Computed properties of SiPtO4 (I41md)

SiPtO4 was built from SnPtO4 (I41md; itself a constructed crystal) by replacing Sn by Si.

The geometry is from HSE06 (our DFT code, 420 eV cutoff) under symmetry constraints. Values from r2SCAN (our DFT code), the machine-learned potential SevenNet-l3i5 and r2SCAN+rVV10 (our DFT code) follow a separate relaxation.

Computing times, on virtual CPUs of a shared AMD EPYC server
Method | k-points | One run
HSE06 (our DFT code) | 5×5×5 | 67 s on 2 CPUs
r2SCAN (our DFT code) | 5×5×5 | 26 s on 1 CPU
r2SCAN+rVV10 (our DFT code) | 5×5×5 | 13 s on 1 CPU
r2SCAN-L (VASP) | 5×5×5 | not given
DSH (our DFT code) | 3×3×3 | 41 s on 1 CPU
SevenNet-l3i5 | n/a | under 1 s on 1 CPU
One run is the wall time to compute the 12-atom cell from scratch, at fixed geometry with those k-points, plus any analysis of its bands, orbitals and charges, which differs between methods. One run of DSH (our DFT code) leaves out the run for its permittivity.

Spin-orbit coupling is left out of the properties listed below, though the crystal holds Pt.

data_SiPtO4
_symmetry_space_group_name_H-M 'I41md'
_symmetry_Int_Tables_number 109
_cell_length_a 6.187
_cell_length_b 6.187
_cell_length_c 5.803
_cell_angle_alpha 90
_cell_angle_beta 90
_cell_angle_gamma 90
loop_
_atom_site_label
_atom_site_fract_x
_atom_site_fract_y
_atom_site_fract_z
O1 0.1855 0 0.4738
O2 0.1931 0 0.0207
Si1 0 0 0.2442
Pt1 0 0 0.7448

Si has 6 O at 1.76 to 1.91 Å; Pt has 6 O at 1.95 to 2.00 Å.

Property | HSE06 | r2SCAN | SevenNet-l3i5 | r2SCAN+rVV10
Band gap (eV) | 3.13 | 1.63 | n/a | 1.66
Formation energy (eV/atom) | −1.582 | −1.691 | −1.458 | −1.755
Volume per atom (Å³) | 9.26 | 9.36 | 9.74 | 9.30
Harmonic-mean electron mass (m_e) | n/a | 0.550 | n/a | 0.552
Harmonic-mean hole mass (m_e) | n/a | 1.63 | n/a | 1.61
Highest TO phonon at Γ (cm⁻¹) | 932 | 913 | 821 | n/a

In HSE06 the gap is indirect. The hybrid DSH in our DFT code disagrees on the band gap, giving 4.06 eV.

At 0 K, HSE06 finds no imaginary vibration at the zone centre, though PBEsol in our DFT code finds it unstable against strain.